Relaxed structures from a DFT study of P at the coincidence interface of Rh(111) with β-Si3N4(0001)

They can include metastable forms and reference structures, such as a clean host or a free molecule. Learned potentials proposed many of the starting structures, and made any amorphous part.

A periodic cell (N96PRh124Si72), relaxed in r2SCAN with the first 67 atoms held:
293
Lattice="13.4368 0 0 -6.7184 11.6366 0 0 0 22.7301" pbc="T T T"
Rh 10.272 2.327 1.402
Rh 6.217 4.758 1.366
Rh -0.51 6.887 1.366
Rh 3.595 9.337 1.402
Rh -5.709 11.634 1.366
Rh -0.433 11.614 1.402
Rh -0.466 2.345 1.535
Rh 4.921 2.306 1.535
Rh 8.904 4.659 1.485
Rh 2.261 6.991 1.535
Rh -1.768 9.264 1.485
Rh 6.298 9.356 1.485
Rh 11.728 0.051 1.618
Rh 7.529 2.377 1.618
Rh 0.896 9.215 1.618
Rh 3.647 0.031 1.661
Rh 8.957 0.002 1.681
Rh 2.267 2.318 1.717
Rh -1.8 4.586 1.661
Rh 0.871 4.637 1.717
Rh 3.578 4.687 1.717
Rh -3.114 6.835 1.651
Rh 4.869 7.025 1.661
Rh 7.474 7.039 1.651
Rh -4.362 9.404 1.651
N 11.208 1.064 20.898
N 2.041 1.397 20.892
N 6.912 1.42 20.898
N 4.489 4.951 20.892
N 0.186 5.294 20.892
N 8.804 5.269 20.897
N -2.246 8.872 20.897
N 6.876 9.138 20.897
N 2.033 9.158 20.898
Si 5.164 1.6 20.961
Si -1.199 2.488 20.961
Si 9.484 3.67 20.998
Si -1.53 5.523 21.014
Si 5.545 6.323 21.014
Si 2.751 7.554 20.961
Si 5.152 9.348 20.998
Si -1.201 10.26 20.998
Si -4.018 11.432 21.014
N -2.229 3.908 21.07
N 4.496 7.736 21.07
N -2.269 11.634 21.07
N 2.239 3.881 22.198
N 8.957 0.002 22.286
Si 10.708 0.246 22.33
Si 7.87 1.396 22.33
Si 1.521 2.25 22.301
N -0.155 2.424 22.279
N 4.697 2.535 22.279
Si 4.01 4.075 22.301
Si 1.185 5.318 22.301
N 2.175 6.682 22.279
N -4.48 7.76 22.282
Si 1.574 10 22.33
N 9.006 2.753 22.417
Si 8.342 6.039 22.371
N 6.59 6.101 22.415
N -1.86 6.539 22.415
Si -2.683 8.087 22.371
Si 7.775 9.152 22.371
N 4.597 10.22 22.417
N -0.169 10.305 22.417
N -4.733 10.638 22.415
Rh 6.285 1.526 3.693
Rh 11.615 1.54 3.693
Rh 8.927 6.177 3.75
Rh -3.103 8.511 3.746
Rh 2.256 8.55 3.679
Rh 0.878 1.524 3.757
Rh 3.633 1.544 3.829
Rh 8.95 1.554 3.805
Rh -0.472 3.817 3.811
Rh 10.293 3.848 3.8
Rh 4.951 3.872 3.762
Rh 7.604 3.88 3.81
Rh -1.783 6.184 3.788
Rh 0.887 6.218 3.759
Rh 3.564 6.237 3.824
Rh 6.256 6.196 3.795
Rh -0.453 8.511 3.791
Rh 4.915 8.54 3.798
Rh 7.611 8.565 3.751
Rh 0.885 10.85 3.79
Rh 3.598 10.85 3.794
Rh -4.478 10.874 3.788
Rh -1.768 10.862 3.799
Rh 6.285 10.856 3.811
Rh 2.244 3.861 3.873
Rh 2.214 0.78 5.944
Rh -0.43 5.397 5.915
Rh 0.911 7.744 5.935
Rh 8.962 7.747 5.884
Rh -3.143 10.074 5.935
Rh 2.25 10.075 5.914
Rh 4.95 0.767 5.996
Rh 7.616 0.767 5.971
Rh 10.311 0.754 5.955
Rh 12.969 0.765 5.985
Rh 0.871 3.085 6.008
Rh 3.593 3.066 6.025
Rh 6.277 3.069 5.98
Rh 8.963 3.094 5.999
Rh 11.637 3.057 5.985
Rh 2.253 5.429 6.001
Rh 4.93 5.393 5.954
Rh 7.608 5.413 5.968
Rh 10.297 5.416 5.965
Rh -1.784 7.739 5.952
Rh 3.571 7.755 5.985
Rh 6.283 7.752 5.964
Rh -5.814 10.081 5.982
Rh -0.458 10.072 5.976
Rh 4.941 10.066 5.992
Rh 0.857 0.004 8.139
Rh 3.519 0.005 8.085
Rh -1.75 4.648 8.085
Rh 0.903 4.641 8.146
Rh 6.276 4.608 8.137
Rh 4.934 6.924 8.097
Rh -3.178 6.99 8.139
Rh -0.418 6.959 8.093
Rh 7.661 6.993 8.137
Rh -4.457 9.249 8.142
Rh 0.9 9.306 8.091
Rh 3.57 9.274 8.135
Rh 6.271 0.005 8.193
Rh 2.219 2.309 8.169
Rh 7.647 2.338 8.196
Rh 10.335 2.276 8.165
Rh 3.597 4.626 8.162
Rh 8.997 4.652 8.183
Rh -1.795 9.325 8.189
Rh 6.281 9.258 8.184
Rh 2.219 11.598 8.157
Rh 4.927 11.559 8.22
Rh -0.437 2.312 8.278
Rh 4.926 2.316 8.287
Rh 2.259 6.937 8.252
P -0.372 8.405 9.929
Rh 6.354 6.176 10.187
Rh -1.812 6.26 10.184
Rh -4.563 10.783 10.198
Rh 9.011 1.515 10.312
Rh 10.469 3.836 10.3
Rh 2.23 3.887 10.298
Rh 4.823 8.382 10.294
Rh 2.155 8.531 10.321
Rh 3.517 10.773 10.339
Rh -1.975 11.086 10.283
Rh 11.624 1.383 10.376
Rh 6.439 1.528 10.369
Rh 7.689 3.864 10.43
Rh 0.908 1.465 10.517
Rh 3.514 1.739 10.517
Rh -0.298 3.854 10.516
Rh 4.998 3.925 10.534
Rh 3.473 6.078 10.524
Rh 9 6.207 10.466
Rh 0.783 6.27 10.537
Rh 7.601 8.485 10.485
Rh -2.989 8.571 10.469
Rh 0.537 10.55 10.549
Rh 6.244 10.763 10.487
N 2.072 1.388 12.273
Si 9.298 3.74 12.335
N 4.49 5.014 12.277
N 0.123 5.29 12.283
N 8.671 5.337 12.311
Si -1.603 5.586 12.332
Si 5.605 6.362 12.317
N 6.958 9.305 12.281
Si 5.241 9.499 12.334
Si -1.119 10.158 12.349
Si -4.016 11.391 12.317
N 11.236 1.232 12.394
N 6.766 1.437 12.396
Si 5.075 1.626 12.358
Si -1.193 2.603 12.367
N 11.072 3.968 12.385
Si 2.817 7.535 12.367
N 4.593 7.837 12.383
N -2.2 8.839 12.363
N 2.172 9.121 12.374
N -2.239 11.563 12.376
N 8.955 0.034 13.615
N 2.23 3.907 13.583
Si 10.695 0.268 13.681
Si 7.874 1.419 13.681
Si 1.554 2.302 13.676
Si 3.955 4.119 13.683
Si 1.181 5.295 13.676
Si 8.24 6.21 13.728
N -4.49 7.8 13.68
Si -2.749 7.994 13.722
Si 7.934 9.216 13.712
Si 1.576 10.041 13.679
N -0.178 2.531 13.771
N 4.622 2.508 13.778
N 8.872 2.863 13.755
N -2.049 6.394 13.791
N 6.514 6.364 13.787
N 2.243 6.688 13.765
N -0.167 10.191 13.792
N 4.723 10.314 13.759
N -4.496 10.616 13.785
N 2.006 1.443 15.15
N 4.485 0.023 15.16
N 11.196 1.066 15.172
N 6.929 1.448 15.17
Si 5.187 1.636 15.185
Si -1.203 2.479 15.187
Si 9.431 3.713 15.179
N -2.249 3.897 15.154
N 4.476 4.936 15.155
N 0.216 5.335 15.151
N 8.724 5.323 15.171
Si -1.538 5.51 15.194
Si 5.504 6.365 15.197
Si 2.72 7.594 15.186
N 4.469 7.789 15.155
N -2.237 8.816 15.194
N 2.024 9.2 15.169
N 6.935 9.215 15.163
Si 5.187 9.403 15.18
Si -1.195 10.229 15.197
Si -3.983 11.477 15.196
N 8.954 0.02 16.592
Si 10.7 0.211 16.6
Si 7.914 1.436 16.598
Si 1.527 2.287 16.596
N -0.224 2.461 16.623
N 4.709 2.486 16.625
N 8.939 2.869 16.624
N 2.234 3.898 16.58
Si 3.983 4.088 16.597
Si 1.193 5.317 16.593
Si 8.244 6.167 16.615
N 6.49 6.34 16.637
N -2.01 6.359 16.642
N 2.221 6.746 16.619
N -4.485 7.776 16.614
Si -2.735 7.966 16.619
Si 7.915 9.195 16.606
Si 1.53 10.047 16.602
N -0.221 10.217 16.642
N 4.711 10.244 16.63
N -4.496 10.628 16.633
N 11.21 1.038 18.049
N 1.999 1.422 18.039
N 6.939 1.453 18.046
N 4.494 4.921 18.044
N 0.216 5.333 18.041
N 2.001 9.184 18.046
N 6.933 9.208 18.05
N 4.474 0.01 18.091
Si 5.185 1.62 18.062
Si -1.204 2.472 18.064
Si 9.448 3.699 18.075
N -2.243 3.892 18.089
N 8.719 5.3 18.053
Si -1.536 5.504 18.087
Si 5.52 6.351 18.089
Si 2.728 7.581 18.062
N 4.478 7.769 18.087
N -2.227 8.801 18.063
Si 5.183 9.379 18.074
Si -1.203 10.231 18.084
Si -3.994 11.454 18.086
N 8.956 0.007 19.509
Si 10.705 0.189 19.48
Si 7.923 1.43 19.479
Si 1.523 2.274 19.477
N -0.227 2.458 19.495
N 4.706 2.465 19.497
N 8.961 2.849 19.523
N 2.237 3.886 19.491
Si 3.99 4.071 19.476
Si 1.199 5.311 19.475
Si 8.256 6.151 19.496
N 6.507 6.324 19.535
N -2.01 6.362 19.537
N 2.233 6.734 19.493
N -4.482 7.764 19.518
Si -2.735 7.963 19.497
Si 7.908 9.177 19.491
Si 1.523 10.038 19.483
N -0.224 10.227 19.53
N 4.697 10.218 19.527
N -4.505 10.606 19.532

A periodic cell (N96PRh124Si72), relaxed in r2SCAN with the first 67 atoms held:
293
Lattice="13.4368 0 0 -6.7184 11.6366 0 0 0 22.7301" pbc="T T T"
Rh 10.272 2.327 1.402
Rh 6.217 4.758 1.366
Rh -0.51 6.887 1.366
Rh 3.595 9.337 1.402
Rh -5.709 11.634 1.366
Rh -0.433 11.614 1.402
Rh -0.466 2.345 1.535
Rh 4.921 2.306 1.535
Rh 8.904 4.659 1.485
Rh 2.261 6.991 1.535
Rh -1.768 9.264 1.485
Rh 6.298 9.356 1.485
Rh 11.728 0.051 1.618
Rh 7.529 2.377 1.618
Rh 0.896 9.215 1.618
Rh 3.647 0.031 1.661
Rh 8.957 0.002 1.681
Rh 2.267 2.318 1.717
Rh -1.8 4.586 1.661
Rh 0.871 4.637 1.717
Rh 3.578 4.687 1.717
Rh -3.114 6.835 1.651
Rh 4.869 7.025 1.661
Rh 7.474 7.039 1.651
Rh -4.362 9.404 1.651
N 11.208 1.064 20.898
N 2.041 1.397 20.892
N 6.912 1.42 20.898
N 4.489 4.951 20.892
N 0.186 5.294 20.892
N 8.804 5.269 20.897
N -2.246 8.872 20.897
N 6.876 9.138 20.897
N 2.033 9.158 20.898
Si 5.164 1.6 20.961
Si -1.199 2.488 20.961
Si 9.484 3.67 20.998
Si -1.53 5.523 21.014
Si 5.545 6.323 21.014
Si 2.751 7.554 20.961
Si 5.152 9.348 20.998
Si -1.201 10.26 20.998
Si -4.018 11.432 21.014
N -2.229 3.908 21.07
N 4.496 7.736 21.07
N -2.269 11.634 21.07
N 2.239 3.881 22.198
N 8.957 0.002 22.286
Si 10.708 0.246 22.33
Si 7.87 1.396 22.33
Si 1.521 2.25 22.301
N -0.155 2.424 22.279
N 4.697 2.535 22.279
Si 4.01 4.075 22.301
Si 1.185 5.318 22.301
N 2.175 6.682 22.279
N -4.48 7.76 22.282
Si 1.574 10 22.33
N 9.006 2.753 22.417
Si 8.342 6.039 22.371
N 6.59 6.101 22.415
N -1.86 6.539 22.415
Si -2.683 8.087 22.371
Si 7.775 9.152 22.371
N 4.597 10.22 22.417
N -0.169 10.305 22.417
N -4.733 10.638 22.415
Rh 6.292 1.532 3.691
Rh 11.632 1.559 3.675
Rh -3.1 8.518 3.75
Rh 2.257 8.559 3.687
Rh 0.891 1.536 3.762
Rh 3.638 1.553 3.821
Rh 8.961 1.566 3.79
Rh -0.463 3.841 3.826
Rh 4.957 3.879 3.765
Rh 7.612 3.887 3.809
Rh 10.302 3.861 3.802
Rh -1.779 6.191 3.791
Rh 0.889 6.225 3.764
Rh 3.566 6.247 3.828
Rh 6.258 6.202 3.795
Rh 8.929 6.185 3.752
Rh -0.452 8.518 3.799
Rh 4.917 8.55 3.796
Rh 7.615 8.57 3.752
Rh -4.468 10.876 3.794
Rh -1.769 10.863 3.792
Rh 0.886 10.851 3.796
Rh 3.6 10.856 3.793
Rh 6.294 10.867 3.802
Rh 2.252 3.883 3.881
Rh 2.235 0.79 5.948
Rh 7.632 0.788 5.945
Rh 10.349 0.785 5.901
Rh -4.474 7.756 5.887
Rh 0.913 7.758 5.949
Rh 2.235 10.085 5.943
Rh -0.444 0.785 5.972
Rh 4.957 0.787 5.959
Rh -1.779 3.086 5.987
Rh 0.889 3.111 6.013
Rh 3.605 3.082 6.022
Rh 6.286 3.08 5.99
Rh 8.974 3.107 6
Rh -3.137 5.431 5.967
Rh -0.421 5.438 5.953
Rh 4.93 5.408 5.957
Rh 7.609 5.424 5.966
Rh 2.262 5.454 6.023
Rh -1.776 7.748 5.968
Rh 3.571 7.779 5.989
Rh 6.279 7.762 5.964
Rh -5.812 10.094 5.969
Rh -3.123 10.079 5.969
Rh -0.456 10.084 5.984
Rh 4.941 10.078 5.985
Rh 0.892 0.011 8.132
Rh 3.577 0.032 8.097
Rh 9.023 0.019 8.091
Rh 10.367 2.315 8.143
Rh 6.28 4.62 8.141
Rh -1.739 4.671 8.102
Rh 4.921 6.941 8.1
Rh -3.171 6.996 8.134
Rh -0.41 6.997 8.135
Rh 7.654 6.997 8.136
Rh -4.474 9.256 8.133
Rh 6.292 0.019 8.157
Rh 2.245 2.324 8.165
Rh 7.662 2.368 8.217
Rh 3.601 4.64 8.166
Rh 0.916 4.677 8.175
Rh 9 4.664 8.181
Rh -1.821 9.323 8.191
Rh 0.843 9.306 8.166
Rh 3.564 9.292 8.158
Rh 6.273 9.27 8.178
Rh 4.981 11.6 8.166
Rh -0.404 2.335 8.268
Rh 4.947 2.326 8.281
Rh 2.233 6.987 8.289
P 1.11 11.03 9.928
Rh 6.333 6.186 10.19
Rh -1.807 6.272 10.193
Rh -4.498 10.802 10.181
Rh 2.259 3.864 10.3
Rh 10.482 3.853 10.294
Rh 4.794 8.396 10.291
Rh 3.657 10.845 10.326
Rh -1.83 10.967 10.315
Rh 11.702 1.423 10.354
Rh 6.484 1.485 10.387
Rh 9.071 1.522 10.351
Rh 2.04 8.812 10.39
Rh 6.316 10.781 10.443
Rh 0.962 1.482 10.501
Rh 3.578 1.681 10.488
Rh -0.277 3.85 10.53
Rh 5.009 3.905 10.529
Rh 7.698 3.874 10.459
Rh 3.497 6.074 10.508
Rh 8.983 6.188 10.458
Rh 0.835 6.261 10.531
Rh -3.179 8.544 10.458
Rh 7.579 8.487 10.471
Rh -0.568 8.579 10.496
N 2.051 1.365 12.287
Si 9.297 3.685 12.332
N 4.48 4.98 12.279
N 0.129 5.275 12.28
N 8.616 5.269 12.287
Si -1.595 5.556 12.322
Si 5.568 6.346 12.313
Si 2.767 7.478 12.34
N -2.219 8.695 12.3
N 6.933 9.278 12.283
Si 5.217 9.482 12.317
Si -4.055 11.375 12.319
N 11.195 1.218 12.379
N 6.734 1.417 12.423
Si 5.055 1.58 12.368
Si -1.216 2.582 12.369
N 11.062 3.951 12.384
N 4.548 7.817 12.37
N 2.09 9.03 12.414
Si -1.223 10.081 12.375
N -2.273 11.51 12.391
N 2.214 3.875 13.591
N 2.21 11.635 13.61
Si 10.672 0.244 13.671
Si 7.853 1.39 13.687
Si 1.534 2.275 13.68
Si 3.939 4.089 13.684
Si 1.171 5.263 13.682
Si 8.204 6.159 13.709
N 8.924 7.751 13.668
Si -2.776 7.91 13.73
Si 7.912 9.178 13.709
Si 1.55 10.008 13.683
N 4.702 10.291 13.749
N -0.199 2.503 13.77
N 4.593 2.473 13.783
N 8.865 2.826 13.762
N -2.058 6.341 13.793
N 6.487 6.347 13.779
N 2.24 6.641 13.77
N -0.204 10.159 13.753
N -4.505 10.574 13.784
N 11.178 1.04 15.165
N 1.985 1.414 15.152
N 6.913 1.42 15.178
Si 5.17 1.613 15.189
Si -1.22 2.45 15.187
Si 9.417 3.684 15.18
N 11.173 3.866 15.161
N 4.466 4.911 15.154
N 0.204 5.306 15.156
N 8.702 5.293 15.16
Si -1.547 5.472 15.202
Si 5.486 6.345 15.194
Si 2.705 7.567 15.178
N 4.453 7.77 15.152
N -2.253 8.784 15.168
N 1.997 9.173 15.17
N 6.92 9.191 15.163
Si 5.17 9.382 15.174
Si -1.215 10.207 15.186
Si -4.002 11.45 15.194
N -2.251 11.634 15.161
N 8.942 0 16.592
Si 10.688 0.192 16.599
Si 7.903 1.417 16.603
Si 1.515 2.267 16.595
N -0.236 2.44 16.62
N 4.697 2.466 16.627
N 8.927 2.85 16.629
N 2.225 3.878 16.581
Si 3.974 4.07 16.598
Si 1.186 5.298 16.596
Si 8.231 6.147 16.605
N -2.02 6.34 16.639
N 6.478 6.325 16.631
N 2.211 6.728 16.62
N 8.942 7.757 16.605
Si -2.747 7.946 16.614
Si 7.902 9.176 16.605
Si 1.518 10.027 16.601
N -0.236 10.196 16.627
N 4.7 10.226 16.625
N -4.506 10.607 16.635
N 11.201 1.026 18.045
N 1.991 1.408 18.04
N 4.488 4.909 18.042
N 0.209 5.321 18.044
N 8.712 5.289 18.048
N 1.991 9.171 18.045
N 6.932 1.439 18.051
Si 5.178 1.609 18.066
Si -1.212 2.46 18.063
Si 9.441 3.688 18.074
N 11.187 3.881 18.089
Si -1.542 5.492 18.09
Si 5.513 6.34 18.086
Si 2.721 7.568 18.06
N 4.471 7.758 18.085
N -2.234 8.789 18.053
N 6.926 9.196 18.051
Si 5.175 9.367 18.073
Si -1.211 10.22 18.078
Si -4.001 11.441 18.085
N -2.252 11.635 18.089
N 8.953 0.001 19.509
Si 10.702 0.184 19.482
Si 7.921 1.424 19.481
Si 1.519 2.268 19.476
N -0.231 2.452 19.493
N 4.702 2.46 19.497
N 8.957 2.844 19.525
N 2.234 3.88 19.49
Si 3.987 4.066 19.478
Si 1.197 5.305 19.476
Si 8.253 6.145 19.492
N 6.503 6.319 19.531
N -2.013 6.358 19.536
N 2.231 6.729 19.494
N 8.952 7.759 19.514
Si -2.738 7.959 19.496
Si 7.904 9.171 19.491
Si 1.519 10.031 19.481
N -0.229 10.22 19.523
N 4.694 10.212 19.525
N -4.508 10.6 19.534

A periodic cell (N96PRh124Si72), relaxed in r2SCAN with the first 67 atoms held:
293
Lattice="13.4368 0 0 -6.7184 11.6366 0 0 0 22.7301" pbc="T T T"
Rh 10.272 2.327 1.402
Rh 6.217 4.758 1.366
Rh -0.51 6.887 1.366
Rh 3.595 9.337 1.402
Rh -5.709 11.634 1.366
Rh -0.433 11.614 1.402
Rh -0.466 2.345 1.535
Rh 4.921 2.306 1.535
Rh 8.904 4.659 1.485
Rh 2.261 6.991 1.535
Rh -1.768 9.264 1.485
Rh 6.298 9.356 1.485
Rh 11.728 0.051 1.618
Rh 7.529 2.377 1.618
Rh 0.896 9.215 1.618
Rh 3.647 0.031 1.661
Rh 8.957 0.002 1.681
Rh 2.267 2.318 1.717
Rh -1.8 4.586 1.661
Rh 0.871 4.637 1.717
Rh 3.578 4.687 1.717
Rh -3.114 6.835 1.651
Rh 4.869 7.025 1.661
Rh 7.474 7.039 1.651
Rh -4.362 9.404 1.651
N 11.208 1.064 20.898
N 2.041 1.397 20.892
N 6.912 1.42 20.898
N 4.489 4.951 20.892
N 0.186 5.294 20.892
N 8.804 5.269 20.897
N -2.246 8.872 20.897
N 6.876 9.138 20.897
N 2.033 9.158 20.898
Si 5.164 1.6 20.961
Si -1.199 2.488 20.961
Si 9.484 3.67 20.998
Si -1.53 5.523 21.014
Si 5.545 6.323 21.014
Si 2.751 7.554 20.961
Si 5.152 9.348 20.998
Si -1.201 10.26 20.998
Si -4.018 11.432 21.014
N -2.229 3.908 21.07
N 4.496 7.736 21.07
N -2.269 11.634 21.07
N 2.239 3.881 22.198
N 8.957 0.002 22.286
Si 10.708 0.246 22.33
Si 7.87 1.396 22.33
Si 1.521 2.25 22.301
N -0.155 2.424 22.279
N 4.697 2.535 22.279
Si 4.01 4.075 22.301
Si 1.185 5.318 22.301
N 2.175 6.682 22.279
N -4.48 7.76 22.282
Si 1.574 10 22.33
N 9.006 2.753 22.417
Si 8.342 6.039 22.371
N 6.59 6.101 22.415
N -1.86 6.539 22.415
Si -2.683 8.087 22.371
Si 7.775 9.152 22.371
N 4.597 10.22 22.417
N -0.169 10.305 22.417
N -4.733 10.638 22.415
Rh 6.279 1.549 3.689
Rh 11.608 1.566 3.687
Rh 2.248 8.577 3.691
Rh 7.609 8.584 3.746
Rh 0.873 1.547 3.762
Rh 3.628 1.563 3.825
Rh 8.948 1.584 3.794
Rh -0.48 3.856 3.827
Rh 4.945 3.894 3.761
Rh 7.596 3.906 3.802
Rh 10.29 3.878 3.807
Rh -1.787 6.215 3.794
Rh 6.25 6.217 3.791
Rh 8.924 6.204 3.752
Rh 0.872 6.253 3.758
Rh 3.554 6.261 3.813
Rh -3.101 8.535 3.75
Rh -0.456 8.555 3.817
Rh 4.908 8.567 3.785
Rh -4.475 10.89 3.792
Rh -1.766 10.882 3.812
Rh 0.881 10.879 3.806
Rh 3.588 10.879 3.801
Rh 6.277 10.874 3.809
Rh 2.228 3.903 3.874
Rh 2.215 0.815 5.945
Rh 4.917 5.442 5.945
Rh -4.479 7.786 5.883
Rh -0.467 0.815 5.956
Rh 4.942 0.82 5.986
Rh 7.603 0.818 5.963
Rh 10.297 0.798 5.956
Rh 0.865 3.129 6.012
Rh 3.577 3.11 5.995
Rh 6.265 3.123 5.981
Rh 8.955 3.147 5.988
Rh 11.632 3.109 5.998
Rh -3.144 5.465 5.97
Rh -0.435 5.466 5.952
Rh 2.244 5.475 5.997
Rh 7.598 5.457 5.966
Rh -1.78 7.784 5.972
Rh 0.908 7.8 5.983
Rh 3.556 7.804 5.965
Rh 6.271 7.792 5.953
Rh -5.821 10.119 5.967
Rh -3.131 10.105 5.962
Rh -0.449 10.118 6.033
Rh 2.215 10.116 5.963
Rh 4.928 10.105 5.974
Rh 0.853 0.046 8.12
Rh 11.65 0.002 8.146
Rh 3.531 0.051 8.088
Rh 8.931 0.052 8.147
Rh -1.75 4.715 8.1
Rh 3.579 4.681 8.137
Rh 6.273 4.67 8.15
Rh -3.167 7.048 8.145
Rh -0.418 7.047 8.142
Rh 4.905 6.988 8.083
Rh 7.652 7.049 8.121
Rh -4.473 9.296 8.133
Rh 3.558 9.349 8.12
Rh 6.244 0.09 8.19
Rh 10.311 2.348 8.162
Rh 2.214 2.36 8.168
Rh 7.632 2.403 8.171
Rh 0.892 4.706 8.157
Rh 8.983 4.715 8.182
Rh 2.226 7.021 8.222
Rh 6.259 9.311 8.175
Rh -1.799 9.371 8.189
Rh -0.445 2.355 8.273
Rh 4.891 2.385 8.255
Rh 0.91 9.367 8.265
Rh -1.803 6.328 10.204
Rh 6.313 6.281 10.17
Rh -4.575 10.83 10.175
Rh 11.577 1.431 10.349
Rh 8.941 1.701 10.337
Rh 2.225 3.946 10.279
Rh 10.479 3.9 10.284
Rh 4.754 8.44 10.279
Rh 3.452 10.809 10.296
Rh -1.953 11.088 10.278
Rh 6.264 1.923 10.382
Rh 3.422 6.228 10.359
Rh 9.012 6.274 10.446
Rh -0.353 8.629 10.423
Rh 6.178 10.82 10.386
Rh 0.886 1.477 10.528
Rh 3.504 1.766 10.537
Rh -0.3 3.851 10.508
Rh 4.881 4.077 10.492
Rh 7.673 4.067 10.55
Rh 0.81 6.224 10.517
Rh 7.585 8.548 10.476
Rh -3.134 8.606 10.492
Rh 0.609 11.237 10.729
P 1.776 9.405 10.817
N 6.844 1.133 12.298
N 2.089 1.34 12.275
Si 5.103 1.47 12.347
Si 9.325 3.634 12.311
N 4.549 4.952 12.325
N 0.163 5.246 12.29
N 8.609 5.225 12.251
Si -1.561 5.537 12.313
Si 5.587 6.334 12.312
Si 2.808 7.358 12.32
N -2.175 8.727 12.314
N 6.973 9.176 12.328
Si 5.285 9.443 12.315
Si -1.114 10.083 12.322
Si -4.035 11.329 12.316
N 11.237 1.187 12.392
Si -1.175 2.547 12.354
N 11.089 3.927 12.375
N 4.551 7.8 12.363
N 2.047 8.928 12.412
N -2.253 11.456 12.386
N 2.273 3.832 13.598
N 2.264 11.56 13.63
Si 10.724 0.199 13.671
Si 7.908 1.312 13.673
Si 1.569 2.244 13.676
N 4.72 2.423 13.743
N 8.866 2.781 13.741
Si 4.01 4.036 13.678
Si 1.209 5.213 13.691
Si 8.229 6.128 13.692
N 8.973 7.707 13.667
Si -2.73 7.9 13.716
Si 7.952 9.124 13.729
Si 1.568 9.954 13.742
N 4.737 10.244 13.743
N -0.163 2.483 13.765
N -2.021 6.323 13.784
N 6.518 6.338 13.775
N 2.272 6.6 13.782
N -0.17 10.105 13.782
N -4.489 10.542 13.789
N 11.189 3.836 15.146
N 8.719 5.258 15.147
N 11.209 1.008 15.162
N 2.021 1.387 15.15
N 6.954 1.363 15.156
Si 5.212 1.566 15.184
Si -1.194 2.425 15.178
Si 9.431 3.65 15.168
N 4.509 4.866 15.152
N 0.229 5.267 15.159
Si -1.525 5.446 15.193
Si 5.52 6.308 15.189
Si 2.744 7.515 15.192
N 4.484 7.73 15.156
N -2.232 8.755 15.173
N 2.032 9.12 15.193
N 6.95 9.155 15.176
Si 5.203 9.344 15.175
Si -1.192 10.166 15.191
Si -3.976 11.418 15.195
N -2.223 11.598 15.16
Si 10.714 0.164 16.596
Si 7.928 1.383 16.599
Si 1.536 2.243 16.592
N -0.216 2.419 16.616
N 4.727 2.436 16.611
N 8.942 2.822 16.622
N 2.249 3.85 16.582
Si 4 4.041 16.595
Si 1.205 5.266 16.603
Si 8.252 6.121 16.597
N -2.002 6.313 16.632
N 6.501 6.297 16.63
N 2.236 6.692 16.632
N 8.961 7.73 16.606
Si -2.729 7.919 16.613
Si 7.923 9.151 16.617
Si 1.538 9.997 16.615
N -0.214 10.168 16.634
N 4.721 10.197 16.62
N -4.486 10.584 16.64
N 2.248 11.604 16.592
N 11.216 1.008 18.04
N 2.004 1.392 18.042
N 6.947 1.419 18.043
N 4.505 4.888 18.037
N 0.221 5.302 18.045
N 8.725 5.271 18.046
Si 5.193 1.589 18.062
Si -1.198 2.443 18.058
Si 9.453 3.669 18.07
N 11.199 3.863 18.082
Si -1.531 5.474 18.088
Si 5.529 6.321 18.082
Si 2.738 7.546 18.067
N 4.486 7.739 18.086
N -2.222 8.77 18.05
N 2.006 9.15 18.057
N 6.94 9.179 18.056
Si 5.189 9.349 18.075
Si -1.198 10.201 18.078
Si -3.988 11.425 18.088
N -2.238 11.617 18.088
Si 10.709 0.177 19.481
Si 7.927 1.416 19.482
Si 1.525 2.261 19.474
N -0.225 2.444 19.492
N 4.711 2.451 19.489
N 8.963 2.836 19.524
N 2.242 3.871 19.489
Si 3.995 4.058 19.477
Si 1.203 5.295 19.481
Si 8.259 6.136 19.488
N -2.007 6.348 19.53
N 6.51 6.309 19.531
N 2.238 6.717 19.5
N 8.959 7.75 19.514
Si -2.731 7.951 19.496
Si 7.912 9.162 19.498
Si 1.524 10.024 19.483
N -0.223 10.211 19.526
N 4.699 10.204 19.52
N -4.501 10.591 19.537
N 2.241 11.63 19.507
